Relaxed point defects in In2O3 (R-3)

Each is one defect in a periodic cell, named by the atoms that it adds and removes. Nearby atoms may have rearranged, and its site needn't be the most stable one. Unless it was free, the lattice is the bulk crystal's, which may come from another functional.

One O vacancy (In32O47, charge +2), loosely relaxed in r2SCAN:
79
Lattice="0 0 -10.8801 -9.1504 5.283 -3.6267 9.1504 5.283 -3.6267" pbc="T T T"
O 0.651 9.057 -16.711
In -4.508 7.955 -16.334
In -1.389 8.779 -15.85
O 2.713 8.082 -15.238
O -5.335 4.331 -13.788
O 3.753 4.34 -13.764
O -1.102 9.042 -13.767
O 7.556 5.501 -13.193
O -1.631 5.555 -13.152
In 5.407 5.828 -13.152
In -3.768 5.871 -13.18
O 0.976 6.51 -13.076
In 2.332 8.219 -13.148
O 0.517 3.653 -13.02
In -4.564 2.634 -12.673
In 0.005 10.556 -12.703
O -5.595 6.64 -12.31
O -2.987 7.742 -12.274
In -1.477 3.689 -12.203
In -6.879 4.942 -12.223
In 2.251 4.962 -12.197
O 3.6 6.627 -12.247
In -0.857 7.418 -12.238
O 2.759 2.859 -11.627
O -3.526 4.212 -11.628
O 5.703 4.213 -11.643
O 0.776 8.84 -11.643
O -1.098 3.727 -10.166
O -7.28 5.085 -10.15
O 1.843 5.118 -10.126
O -0.796 7.037 -10.114
O 0.961 1.304 -9.562
In 0.837 8.478 -9.564
In 2.313 2.988 -9.534
In -3.197 4.409 -9.505
In 5.958 4.434 -9.54
O -3.949 6.408 -9.513
O 2.949 8.188 -9.457
O 5.193 6.449 -9.432
In -0.011 5.295 -9.048
O 3.931 4.148 -8.652
In -5.969 6.112 -8.651
O -0.997 9.439 -8.722
In -0.846 2.095 -8.602
O -2.964 2.427 -8.644
O -5.211 4.113 -8.64
In 3.154 6.161 -8.598
In -2.341 7.574 -8.614
O 0.754 3.56 -8.01
O -1.879 5.442 -7.995
O 7.268 5.456 -7.996
O 1.078 6.852 -7.984
In 4.537 2.623 -7.271
In -4.567 2.645 -7.226
In 0.049 10.48 -7.216
O -5.573 6.392 -6.552
O -0.779 1.693 -6.512
O 3.521 6.382 -6.505
O -2.648 7.762 -6.533
In 6.733 5.499 -5.972
O 2.941 2.821 -5.866
In 0.829 3.156 -5.919
In -2.227 5.601 -5.893
In 1.416 7.043 -5.884
O -3.571 3.918 -5.812
O 5.496 3.852 -5.816
O -7.619 5.223 -5.087
In -2.301 2.304 -4.954
O -0.973 3.97 -4.994
In 3.692 4.721 -4.968
In -5.401 4.773 -4.988
O 1.594 5.054 -5.019
O -0.613 6.769 -5.013
O 1.097 1.518 -4.359
O -3.791 6.238 -4.384
O 5.353 6.188 -4.369
In 0.006 5.261 -3.619
O -2.477 2.357 -2.717
In 1.632 1.867 -2.364

One O vacancy (In32O47, charge +1, atomic moments summing to 0.7 μB), relaxed in r2SCAN:
79
Lattice="0 0 -10.8801 -9.1504 5.283 -3.6267 9.1504 5.283 -3.6267" pbc="T T T"
O 0.64 9.075 -16.747
In 4.58 7.92 -16.305
In -4.519 7.95 -16.329
In -1.388 8.787 -15.859
O 2.701 8.091 -15.245
O -5.34 4.336 -13.785
O 3.758 4.34 -13.765
O -1.094 9.038 -13.771
O 7.547 5.503 -13.17
In -3.758 5.855 -13.17
In 2.329 8.227 -13.152
O -1.624 5.526 -13.134
In 5.405 5.828 -13.149
O 0.978 6.521 -13.086
O 0.54 3.676 -13.038
In 0.003 10.556 -12.698
O -5.585 6.639 -12.299
O 3.595 6.629 -12.252
O -2.98 7.735 -12.276
In -1.461 3.621 -12.205
In -6.892 4.949 -12.234
In 2.248 4.958 -12.206
In -0.853 7.406 -12.24
O 2.753 2.849 -11.623
O -3.519 4.202 -11.623
O 5.695 4.206 -11.635
O 0.779 8.839 -11.639
O -1.097 3.732 -10.156
O -7.283 5.09 -10.152
O 1.85 5.115 -10.13
O -0.793 7.019 -10.124
In 0.839 8.468 -9.555
O 0.966 1.308 -9.543
In 2.318 2.985 -9.531
In -3.191 4.413 -9.508
In 5.967 4.432 -9.536
O -3.949 6.414 -9.505
O 2.954 8.172 -9.461
O 5.196 6.444 -9.445
In -0.009 5.291 -9.051
O 3.937 4.144 -8.652
O -0.989 9.39 -8.709
In -0.847 2.1 -8.602
O -2.968 2.432 -8.641
O -5.212 4.119 -8.643
In -5.973 6.12 -8.644
In 3.159 6.155 -8.6
In -2.336 7.58 -8.614
O 0.762 3.564 -8.003
O -1.879 5.447 -7.991
O 7.27 5.453 -7.992
O 1.079 6.839 -7.986
In 4.55 2.63 -7.266
In -4.571 2.645 -7.231
In 0.021 10.539 -7.244
O -0.78 1.694 -6.512
O -5.591 6.398 -6.546
O 3.51 6.388 -6.509
O -2.658 7.761 -6.528
O 2.949 2.829 -5.864
In 0.833 3.159 -5.914
In 6.792 5.529 -5.935
In -2.231 5.605 -5.892
In 1.408 7.055 -5.891
O -3.576 3.921 -5.821
O 5.515 3.879 -5.826
O -7.596 5.184 -5.078
In -2.306 2.304 -4.961
O -0.975 3.975 -5.003
In 3.702 4.73 -4.971
In -5.403 4.767 -4.987
O 1.595 5.062 -5.023
O -0.615 6.774 -5.01
O 1.096 1.52 -4.36
O -3.789 6.233 -4.377
O 5.343 6.197 -4.364
In 0.004 5.261 -3.62
O -2.531 2.38 -2.76
In 1.584 1.838 -2.337

One In vacancy (In31O48, charge -3), loosely relaxed in r2SCAN:
79
Lattice="0 0 -10.8801 -9.1504 5.283 -3.6267 9.1504 5.283 -3.6267" pbc="T T T"
O 0.626 9.068 -16.745
In -1.429 8.779 -15.886
O 2.695 8.092 -15.247
O -5.373 4.341 -13.783
O 3.801 4.357 -13.768
O -1.09 9.012 -13.776
O 7.361 5.186 -13.373
O -1.617 5.507 -13.16
In 5.449 5.873 -13.151
O 0.641 3.796 -13.14
In -3.741 5.812 -13.136
O 0.968 6.588 -13.12
In 2.334 8.264 -13.144
In 4.569 2.651 -12.674
In -1.416 3.524 -12.265
O 3.557 6.631 -12.286
In -6.925 4.97 -12.242
In 2.246 4.954 -12.249
O -5.513 6.613 -12.238
In -0.834 7.388 -12.213
O -2.947 7.708 -12.246
O -3.532 4.164 -11.652
O 2.695 2.825 -11.617
O 5.624 4.158 -11.573
O 0.78 8.867 -11.612
In -4.575 7.918 -10.862
In 4.6 7.906 -10.886
In -0.043 0.132 -10.786
O -1.117 4.012 -10.302
O 1.878 5.129 -10.191
O -7.269 5.089 -10.139
O -0.756 7.019 -10.125
O 1.098 1.261 -9.484
In 2.285 2.955 -9.493
In -3.1 4.356 -9.523
In 5.992 4.422 -9.512
O -3.915 6.399 -9.481
O 2.961 8.119 -9.494
In 0.828 8.484 -9.498
O 5.184 6.424 -9.444
In 0.003 5.22 -9.047
O -3.049 2.43 -8.689
O 3.989 4.106 -8.683
O -5.224 4.151 -8.621
In -5.967 6.135 -8.597
In 3.112 6.081 -8.62
In -2.299 7.587 -8.595
O -0.973 9.295 -8.639
O -1.844 5.469 -7.965
O 1.066 6.856 -8.005
O 1.198 3.916 -7.886
O 7.266 5.391 -7.946
O -5.654 6.387 -6.493
O 3.47 6.389 -6.544
O -2.76 7.66 -6.515
O -0.763 1.711 -6.386
In 0.795 3.136 -6.004
In -2.265 5.59 -5.894
In 6.899 5.597 -5.862
In 1.391 7.069 -5.922
O 2.974 2.826 -5.82
O -3.609 3.927 -5.826
O 5.546 3.917 -5.827
In 4.558 7.923 -5.474
In -0.004 0.011 -5.45
In -2.293 2.29 -5.008
O -0.984 4.023 -5.019
In -5.436 4.738 -4.983
In 3.712 4.749 -4.981
O -7.56 5.093 -4.991
O 1.608 5.09 -5.025
O -0.638 6.786 -5.038
O 5.303 6.227 -4.406
O 1.131 1.506 -4.333
O -3.816 6.214 -4.34
In 0.011 5.293 -3.648
O -2.706 2.458 -2.916
In 1.408 1.779 -2.261
O -0.633 1.522 -1.431

One In vacancy (In31O48, charge -2, atomic moments summing to 0.9 μB), loosely relaxed in r2SCAN:
79
Lattice="0 0 -10.8801 -9.1504 5.283 -3.6267 9.1504 5.283 -3.6267" pbc="T T T"
O 0.622 9.072 -16.733
In -4.587 7.912 -16.297
In -1.419 8.776 -15.873
O 2.699 8.097 -15.246
O -5.366 4.337 -13.781
O 3.782 4.334 -13.774
O -1.077 9.021 -13.767
O 7.387 5.242 -13.305
In 5.423 5.784 -13.179
In 2.335 8.256 -13.157
O 0.639 3.793 -13.133
O -1.607 5.504 -13.145
In -3.735 5.813 -13.138
O 0.988 6.578 -13.11
In -1.415 3.52 -12.267
O 3.603 6.634 -12.299
In 2.251 4.943 -12.248
In -6.913 4.969 -12.241
O -5.503 6.614 -12.232
In -0.83 7.386 -12.212
O -2.944 7.71 -12.249
O 2.694 2.815 -11.618
O 5.628 4.142 -11.577
O -3.527 4.167 -11.649
O 0.796 8.861 -11.608
In 4.56 7.91 -10.859
In -0.035 0.132 -10.784
O -1.137 3.987 -10.276
O 1.885 5.141 -10.192
O -7.253 5.089 -10.12
O -0.77 7.015 -10.123
In -3.101 4.441 -9.555
O 1.12 1.248 -9.49
In 2.294 2.949 -9.496
In 5.995 4.417 -9.513
O -3.933 6.428 -9.468
O 5.196 6.43 -9.472
O 2.956 8.122 -9.484
In 0.817 8.484 -9.488
In 0.004 5.228 -9.045
O -3.085 2.43 -8.738
O -5.169 4.125 -8.653
O 3.991 4.118 -8.688
In -5.966 6.14 -8.601
In 3.117 6.083 -8.614
In -2.306 7.603 -8.593
O -0.981 9.302 -8.629
O 7.262 5.402 -7.954
O -1.853 5.47 -7.969
O 1.066 6.857 -8.005
O 1.165 3.878 -7.912
In 4.578 2.648 -7.243
O -5.658 6.371 -6.507
O 3.467 6.391 -6.543
O -2.756 7.681 -6.514
O -0.773 1.718 -6.374
In 0.794 3.149 -6.004
O -3.611 3.926 -5.853
In -2.264 5.598 -5.891
In 6.9 5.597 -5.869
In 1.39 7.077 -5.918
O 2.967 2.828 -5.831
O 5.543 3.925 -5.832
In 4.558 7.922 -5.468
In -0.001 0.006 -5.434
In -2.302 2.299 -4.991
O -0.992 4.028 -5.024
In -5.441 4.742 -4.973
In 3.703 4.746 -4.993
O -7.565 5.09 -4.996
O 1.603 5.094 -5.029
O -0.638 6.784 -5.032
O 5.303 6.218 -4.399
O 1.121 1.511 -4.341
O -3.81 6.201 -4.345
In 0.011 5.288 -3.644
O -2.71 2.46 -2.909
In 1.402 1.773 -2.263
O -0.638 1.521 -1.421

One interstitial O atom (In32O49, charge -2), loosely relaxed in r2SCAN:
81
Lattice="0 0 -10.8801 -9.1504 5.283 -3.6267 9.1504 5.283 -3.6267" pbc="T T T"
In -1.251 8.963 -15.828
O 2.602 8.116 -15.241
In 0.002 5.361 -14.462
O -5.4 4.392 -13.76
O 3.811 4.37 -13.782
O -1.223 8.844 -13.638
O 7.441 5.459 -13.466
In 5.41 5.841 -13.2
O 0.636 3.811 -13.098
O -1.636 5.471 -13.069
In -3.79 5.805 -13.098
In 2.362 8.277 -13.106
O 1.003 6.575 -13.05
In -4.662 2.692 -12.678
In 4.66 2.694 -12.677
O 3.61 6.642 -12.265
In -1.426 3.484 -12.228
In -7.136 5.006 -12.2
In 2.27 4.961 -12.242
O -5.648 6.618 -12.235
In -0.87 7.366 -12.176
O -3.042 7.655 -12.178
O 2.78 2.867 -11.663
O -3.51 4.158 -11.571
O 5.726 4.258 -11.615
O 0.767 8.867 -11.643
O 1.876 5.082 -10.156
O -1.101 3.695 -10.132
O -0.764 6.91 -10.127
O -7.046 5.088 -10.012
O 1.007 1.393 -9.837
In 2.353 2.962 -9.572
In 0.86 8.418 -9.571
In -3.131 4.385 -9.471
In 5.985 4.387 -9.48
O 2.981 8.111 -9.472
O -3.919 6.416 -9.442
O 5.191 6.414 -9.421
In 0.002 5.186 -9.051
O -0.981 9.257 -8.806
In -0.766 1.886 -8.575
O -2.907 2.368 -8.611
O 3.947 4.121 -8.638
In 3.159 6.122 -8.616
In -2.303 7.591 -8.601
O -5.106 4.106 -8.55
In -5.943 6.131 -8.549
O 0.822 3.48 -7.989
O 7.294 5.47 -8.014
O 1.091 6.727 -8.036
O -1.844 5.449 -7.944
O -0.002 0.002 -7.826
In -4.509 2.603 -7.209
In 4.509 2.606 -7.209
O 3.461 6.403 -6.529
O -5.601 6.453 -6.5
O -2.648 7.767 -6.506
O -0.883 1.921 -6.385
O 0.704 9.001 -6.209
In 0.804 3.19 -5.854
In 6.86 5.615 -5.943
In 1.387 7.051 -5.945
O 2.957 2.866 -5.795
O 5.532 3.932 -5.844
O -3.595 3.967 -5.816
In -2.229 5.666 -5.844
In 0 0.001 -5.651
O -7.525 5.09 -5.181
In -5.422 4.779 -4.975
In 3.72 4.771 -4.989
O 1.593 5.09 -5.013
O -0.596 6.869 -4.982
In -2.338 2.356 -4.921
O -1.001 4.092 -4.924
O 1.089 1.516 -4.389
O 5.277 6.26 -4.41
O -3.796 6.246 -4.318
O -2.786 2.492 -2.872
In 1.431 1.821 -2.318
O -0.643 1.506 -1.552
In 0.001 0.001 -0.168

One interstitial O atom (In32O49, charge -1, atomic moments summing to 0.9 μB), loosely relaxed in r2SCAN:
81
Lattice="0 0 -10.8801 -9.1504 5.283 -3.6267 9.1504 5.283 -3.6267" pbc="T T T"
O 0.676 9.016 -17.017
In -1.308 8.895 -15.844
O 2.621 8.123 -15.242
In -0.001 5.33 -14.474
O -5.39 4.381 -13.764
O 3.809 4.366 -13.773
O -1.171 8.916 -13.66
O 7.474 5.474 -13.382
In 5.407 5.837 -13.182
O 0.634 3.805 -13.097
O -1.63 5.474 -13.084
In -3.775 5.807 -13.115
O 0.992 6.572 -13.067
In 2.345 8.261 -13.118
In -4.639 2.679 -12.68
In 4.64 2.681 -12.681
O 3.603 6.641 -12.266
In -1.424 3.488 -12.232
In -7.049 4.986 -12.227
In 2.261 4.96 -12.236
O -5.623 6.624 -12.241
In -0.863 7.367 -12.191
O -3.018 7.678 -12.218
O 2.765 2.857 -11.647
O -3.505 4.163 -11.585
O 5.723 4.236 -11.615
O 0.773 8.856 -11.628
O -1.099 3.711 -10.136
O 1.876 5.089 -10.147
O -0.766 6.928 -10.132
O -7.143 5.096 -10.039
O 1.004 1.369 -9.77
In 2.353 2.97 -9.558
In 0.856 8.422 -9.555
In -3.141 4.397 -9.488
In 5.979 4.404 -9.489
O -3.927 6.419 -9.455
O 2.978 8.117 -9.472
O 5.194 6.422 -9.442
In 9.146 5.283 -9.151
In 0.002 5.212 -9.054
O -0.983 9.261 -8.774
In -0.789 1.976 -8.594
O -2.925 2.389 -8.615
O -5.145 4.116 -8.596
O 3.948 4.127 -8.637
In -5.952 6.137 -8.566
In 3.164 6.13 -8.61
In -2.309 7.591 -8.605
O 0.807 3.496 -7.987
O -1.852 5.453 -7.958
O 7.28 5.471 -8.001
O 1.091 6.748 -8.02
O 0.005 0.006 -7.898
In -4.535 2.622 -7.223
In 4.535 2.618 -7.221
O -5.616 6.442 -6.507
O 3.468 6.4 -6.52
O -2.66 7.763 -6.509
O -0.844 1.84 -6.408
In 0.823 3.186 -5.862
In 6.864 5.617 -5.928
In -2.234 5.651 -5.861
In 1.394 7.046 -5.931
O 2.963 2.858 -5.812
O 5.538 3.932 -5.844
O -3.595 3.96 -5.833
O -7.527 5.087 -5.149
O -0.993 4.057 -4.964
In -5.419 4.774 -4.979
In 3.726 4.764 -4.982
O 1.599 5.085 -5.011
O -0.603 6.841 -4.986
In -2.342 2.347 -4.939
O 1.094 1.525 -4.374
O 5.3 6.25 -4.391
O -3.794 6.238 -4.332
O -2.77 2.484 -2.88
In 1.431 1.816 -2.3
O -0.641 1.505 -1.522
In 0.001 0.002 -0.148

One interstitial In atom (In33O48, charge +3), loosely relaxed in r2SCAN:
81
Lattice="0 0 -10.8801 -9.1504 5.283 -3.6267 9.1504 5.283 -3.6267" pbc="T T T"
O 0.63 9.129 -16.553
In -1.658 8.511 -15.951
O 2.778 8.111 -15.263
O 3.764 4.338 -13.759
O -1.051 9.126 -13.824
O -1.579 5.501 -13.153
In -3.661 5.843 -13.242
O 0.966 6.597 -13.171
In 2.335 8.221 -13.175
O 0.622 3.792 -13.115
In 5.388 5.79 -13.124
O 7.586 5.456 -12.927
O -5.497 6.66 -12.369
In -1.402 3.52 -12.283
In -6.544 4.876 -12.322
O 3.583 6.629 -12.283
O -2.912 7.755 -12.335
In 2.218 4.968 -12.23
In -0.817 7.356 -12.229
O -3.514 4.203 -11.687
O 2.66 2.813 -11.57
O 5.633 4.105 -11.636
O 0.824 8.798 -11.567
In -0.001 0.003 -10.83
O -1.104 3.903 -10.234
O -7.384 5.095 -10.195
O 1.875 5.14 -10.133
O -0.784 7.066 -10.134
In -3.23 4.477 -9.617
In 2.32 3.007 -9.497
In 5.952 4.436 -9.548
O 5.227 6.433 -9.544
O -3.973 6.451 -9.527
O 2.972 8.134 -9.487
In 0.858 8.459 -9.442
O 0.93 1.27 -9.298
In 0.018 5.383 -9.091
O -3.02 2.478 -8.745
In -0.951 2.471 -8.69
O -5.26 4.17 -8.709
O 3.949 4.151 -8.656
In -2.347 7.595 -8.656
In -5.958 6.185 -8.601
In 3.191 6.162 -8.602
O -0.984 9.276 -8.565
O -1.882 5.419 -8.061
O 0.741 3.639 -8.009
O 7.211 5.456 -7.943
O 1.105 6.858 -7.945
In -0.004 0.002 -7.731
In -4.611 2.663 -7.294
In 4.609 2.664 -7.294
O -0.723 1.634 -6.571
O -2.827 7.657 -6.607
O -5.725 6.357 -6.507
O 3.513 6.375 -6.506
In -2.261 5.532 -5.99
O 2.957 2.825 -5.916
In 0.865 3.197 -5.921
O -3.599 3.902 -5.901
O 5.557 3.929 -5.863
In 1.443 7.056 -5.871
In 6.896 5.597 -5.819
In 4.65 7.863 -5.462
O -0.98 3.928 -5.08
O -0.634 6.714 -5.12
In -2.375 2.314 -4.976
In -5.402 4.739 -5.028
In 3.74 4.723 -4.976
O 1.619 5.074 -5.028
In 0.004 0.002 -4.932
O -7.54 5.08 -4.937
O -3.753 6.226 -4.433
O 1.121 1.6 -4.315
O 5.385 6.181 -4.318
In 0 5.245 -3.667
O -5.22 4.291 -2.979
O -2.643 2.431 -2.882
In 1.398 1.799 -2.19
In 4.482 2.609 -1.834
O -0.626 1.498 -1.315

O in place of one In atom (In31O49, charge +1, atomic moments summing to 1.7 μB), loosely relaxed in r2SCAN:
80
Lattice="0 0 -10.8801 -9.1504 5.283 -3.6267 9.1504 5.283 -3.6267" pbc="T T T"
O 0.445 9.097 -17.1
In -1.478 8.733 -15.856
O 2.481 8.19 -15.41
In -0.004 5.291 -14.494
O 3.806 4.33 -13.77
O -5.401 4.392 -13.795
O -1.079 9.043 -13.796
In 5.362 5.831 -13.182
In 2.291 8.283 -13.223
O 0.619 3.82 -13.089
O -1.607 5.508 -13.086
In -3.724 5.827 -13.139
O 0.969 6.602 -13.115
O 7.477 5.425 -13.018
In -1.437 3.488 -12.264
In -6.958 5.066 -12.326
O -5.506 6.655 -12.274
O 3.566 6.659 -12.335
O -2.939 7.742 -12.264
In 2.239 4.961 -12.241
In -0.835 7.42 -12.217
O 2.69 2.82 -11.614
O -3.539 4.157 -11.639
O 5.648 4.177 -11.623
O 0.782 8.876 -11.616
In -4.533 7.937 -10.868
O -1.101 3.804 -10.171
O -7.294 5.112 -10.184
O 1.878 5.127 -10.155
O -0.799 7.132 -10.059
In -3.175 4.404 -9.555
O 1.013 1.31 -9.45
In 2.332 2.968 -9.507
In 6.005 4.437 -9.515
O -3.965 6.41 -9.476
O 5.221 6.428 -9.525
O 3.024 8.128 -9.484
In 0.928 8.416 -9.549
In 0.003 5.287 -9.079
In -0.782 2.076 -8.701
O -2.943 2.415 -8.705
O -5.22 4.122 -8.696
O 3.978 4.136 -8.645
In -6.008 6.128 -8.605
In 3.212 6.122 -8.635
In -2.37 7.519 -8.559
O -0.744 9.198 -8.267
O 0.793 3.616 -7.984
O -1.86 5.456 -7.993
O 7.289 5.464 -7.973
O 1.14 6.792 -8.023
In -4.559 2.635 -7.304
O -0.094 9.952 -7.255
O -0.777 1.723 -6.545
O -5.712 6.333 -6.479
O 3.5 6.348 -6.528
O -2.741 7.711 -6.495
In 1.417 6.94 -5.961
In 0.851 3.161 -5.911
O -3.566 3.929 -5.913
In -2.215 5.585 -5.9
In 6.89 5.718 -5.874
O 3.019 2.856 -5.842
O 5.72 3.922 -5.787
In -0.002 0.027 -5.452
In 4.497 7.958 -5.486
O -7.493 5.053 -5.133
O -0.563 6.811 -5.062
In -2.315 2.316 -5.014
O -0.972 4.011 -5.02
In -5.326 4.731 -4.985
In 3.761 4.725 -4.979
O 1.622 5.041 -4.996
O 1.105 1.541 -4.356
O -3.749 6.213 -4.364
O 5.279 6.259 -4.378
O -2.797 2.514 -2.95
In 1.279 1.785 -2.186
In 4.531 2.617 -1.797
O -0.699 1.508 -1.456

O in place of one In atom (In31O49, charge -1), loosely relaxed in r2SCAN:
80
Lattice="0 0 -10.8801 -9.1504 5.283 -3.6267 9.1504 5.283 -3.6267" pbc="T T T"
O 0.636 9.053 -16.748
In 4.565 7.926 -16.305
In -1.409 8.75 -15.889
O 2.699 8.101 -15.234
O -5.346 4.336 -13.763
O 3.8 4.331 -13.763
O -1.059 9.015 -13.775
O 7.418 5.228 -13.288
O 0.644 3.784 -13.15
In 2.369 8.234 -13.152
O -1.604 5.492 -13.145
In 5.465 5.724 -13.15
In -3.727 5.817 -13.132
O 1.017 6.56 -13.098
In 0.02 10.525 -12.735
O 3.694 6.635 -12.301
O -2.916 7.728 -12.25
In -1.398 3.521 -12.227
In 2.272 4.933 -12.244
In -6.902 4.96 -12.247
O -5.492 6.608 -12.223
In -0.807 7.368 -12.205
O 2.686 2.793 -11.637
O 5.639 4.107 -11.572
O -3.512 4.168 -11.613
O 0.828 8.856 -11.608
In -0.021 0.139 -10.78
In 4.533 7.904 -10.811
O -1.137 3.924 -10.227
O 1.886 5.112 -10.19
O -7.238 5.087 -10.113
O -0.751 7.001 -10.118
In 2.304 2.927 -9.509
In 5.997 4.426 -9.521
In -3.069 4.451 -9.527
O -3.91 6.44 -9.475
In 0.821 8.469 -9.477
O 1.102 1.245 -9.443
O 5.158 6.424 -9.42
O 2.943 8.12 -9.445
In 0.014 5.203 -9.038
O -5.078 4.084 -8.68
O 3.989 4.103 -8.694
In -5.933 6.124 -8.643
In 3.103 6.059 -8.583
In -2.291 7.615 -8.592
O -0.968 9.308 -8.632
O -2.786 2.323 -8.401
O -1.362 2.332 -8.002
O -1.847 5.477 -7.968
O 7.332 5.515 -8.023
O 1.07 6.819 -7.989
O 1.173 3.848 -7.888
In 4.595 2.658 -7.248
O -1.137 1.676 -6.699
O -5.718 6.371 -6.554
O 3.489 6.39 -6.513
O -2.763 7.671 -6.516
In 0.893 3.236 -5.964
O 5.581 3.961 -5.868
In -2.262 5.592 -5.903
In 6.932 5.617 -5.876
In 1.403 7.071 -5.912
O 3.023 2.843 -5.793
O -3.628 3.941 -5.835
In -4.598 7.892 -5.429
O -0.959 3.944 -5.066
In -5.464 4.756 -4.951
In 3.753 4.766 -4.973
O -7.573 5.104 -5.012
O 1.631 5.106 -4.994
O -0.641 6.748 -5.032
In -2.396 2.343 -4.932
O 1.014 1.564 -4.483
O -3.823 6.191 -4.354
O 5.34 6.234 -4.354
In 0.009 5.275 -3.639
O -2.712 2.465 -2.865
In 1.378 1.772 -2.325
O -0.619 1.524 -1.431

O in place of one In atom (In31O49, charge -3), loosely relaxed in r2SCAN:
80
Lattice="0 0 -10.8801 -9.1504 5.283 -3.6267 9.1504 5.283 -3.6267" pbc="T T T"
O 0.631 9.092 -16.742
In -1.408 8.796 -15.874
O 2.688 8.106 -15.235
In 0.022 5.329 -14.533
O -5.381 4.36 -13.784
O 3.813 4.368 -13.77
O -1.039 8.8 -13.761
O 7.312 5.074 -13.549
O 0.651 3.797 -13.171
O -1.62 5.501 -13.18
In -3.745 5.848 -13.133
In 5.478 5.888 -13.144
O 0.997 6.558 -13.101
In 2.36 8.245 -13.133
In -4.601 2.674 -12.703
In 4.575 2.664 -12.688
In 0.015 10.478 -12.701
In -1.406 3.545 -12.274
In 2.266 4.946 -12.252
O 3.574 6.628 -12.264
In -6.923 4.993 -12.238
O -5.512 6.636 -12.214
In -0.831 7.33 -12.194
O -2.94 7.733 -12.232
O -3.535 4.205 -11.653
O 2.701 2.828 -11.634
O 5.664 4.166 -11.589
O 0.823 8.836 -11.606
In -0.022 0.141 -10.801
O -1.11 4.031 -10.316
O 1.893 5.131 -10.186
O -7.256 5.104 -10.136
O -0.741 7 -10.119
O 1.129 1.268 -9.52
In 2.323 2.964 -9.508
In -3.089 4.387 -9.535
In 6.089 4.485 -9.549
O -3.903 6.429 -9.484
O 2.978 8.14 -9.492
In 0.853 8.472 -9.5
O 5.186 6.463 -9.421
In 0.018 5.211 -9.043
O -3.068 2.452 -8.743
O 4.031 4.134 -8.71
O -0.941 9.293 -8.696
O -5.217 4.167 -8.621
In -5.954 6.149 -8.636
In 3.141 6.094 -8.626
In -2.283 7.602 -8.598
O -1.826 5.464 -7.971
O 1.086 6.852 -8.006
O 1.203 3.878 -7.898
O 7.321 5.478 -7.948
In -4.528 2.64 -7.264
In 4.603 2.682 -7.244
O -1.167 0.689 -7.005
O -1.027 2.108 -6.569
O -5.699 6.426 -6.537
O 3.481 6.413 -6.544
O -2.769 7.633 -6.528
In 0.844 3.205 -5.978
In -2.252 5.602 -5.902
In 1.408 7.096 -5.929
O 3.004 2.857 -5.809
O -3.621 3.968 -5.824
O 5.565 3.95 -5.823
In 6.916 5.608 -5.844
O -0.616 6.787 -5.083
O -0.967 4.033 -5.003
In -5.45 4.773 -4.987
In 3.74 4.784 -4.97
O -7.561 5.116 -5.027
O 1.63 5.115 -5.023
In -2.365 2.353 -4.926
O 1.042 1.535 -4.442
O 5.304 6.262 -4.402
O -3.834 6.232 -4.341
O -2.714 2.487 -2.871
In 1.394 1.789 -2.318
O -0.622 1.539 -1.435

O in place of one In atom (In31O49, charge +2, atomic moments summing to 0.8 μB), loosely relaxed in r2SCAN:
80
Lattice="0 0 -10.8801 -9.1504 5.283 -3.6267 9.1504 5.283 -3.6267" pbc="T T T"
O 0.468 9.14 -17.114
In -1.48 8.729 -15.857
O 2.492 8.183 -15.412
In -0.001 5.288 -14.502
O 3.796 4.326 -13.775
O -5.376 4.383 -13.792
O -1.086 9.046 -13.794
In -3.731 5.842 -13.153
In 5.357 5.813 -13.181
In 2.289 8.273 -13.223
O 0.599 3.789 -13.091
O 7.526 5.408 -13.106
O -1.607 5.525 -13.096
O 0.962 6.593 -13.116
In -6.939 5.042 -12.336
In 2.231 4.966 -12.251
O -5.55 6.674 -12.299
O 3.561 6.656 -12.333
O -2.953 7.741 -12.268
In -1.433 3.547 -12.238
In -0.839 7.427 -12.212
O 2.696 2.834 -11.624
O -3.532 4.172 -11.64
O 5.664 4.195 -11.639
O 0.781 8.873 -11.615
In -4.544 7.931 -10.869
In 4.582 7.915 -10.924
O -1.108 3.801 -10.156
O -7.299 5.112 -10.208
O 1.875 5.139 -10.155
O -0.798 7.15 -10.041
O 0.992 1.339 -9.509
In 2.366 3.018 -9.538
In -3.19 4.398 -9.548
In 6.005 4.442 -9.522
O -3.972 6.402 -9.485
O 5.227 6.435 -9.513
O 3.015 8.141 -9.48
In 0.919 8.436 -9.534
In 0.003 5.29 -9.079
In -0.827 2.087 -8.69
O -2.957 2.384 -8.709
O -5.221 4.115 -8.698
O 3.985 4.15 -8.638
In -6.006 6.121 -8.606
In 3.217 6.14 -8.63
In -2.383 7.501 -8.557
O -0.784 9.257 -8.222
O 0.805 3.56 -8.017
O -1.858 5.433 -7.994
O 7.295 5.468 -7.952
O 1.136 6.79 -8.018
O -0.099 9.997 -7.242
O -0.773 1.714 -6.556
O -5.717 6.332 -6.478
O 3.519 6.357 -6.524
O -2.735 7.699 -6.5
In 1.427 6.935 -5.959
In 0.853 3.148 -5.909
O -3.568 3.918 -5.897
In -2.221 5.579 -5.897
In 6.874 5.68 -5.859
O 3.009 2.846 -5.849
O 5.707 3.902 -5.785
In 0 0.018 -5.452
In 4.518 7.953 -5.467
In -4.609 7.902 -5.435
O -7.549 5.04 -5.051
O -0.555 6.816 -5.071
In -2.306 2.314 -5.007
O -0.966 4.003 -5.027
In -5.348 4.737 -4.991
In 3.755 4.715 -4.98
O 1.621 5.032 -5.008
O 1.098 1.528 -4.352
O -3.753 6.218 -4.369
O 5.292 6.245 -4.378
O -2.714 2.494 -2.899
In 1.341 1.769 -2.204
O -0.694 1.518 -1.408
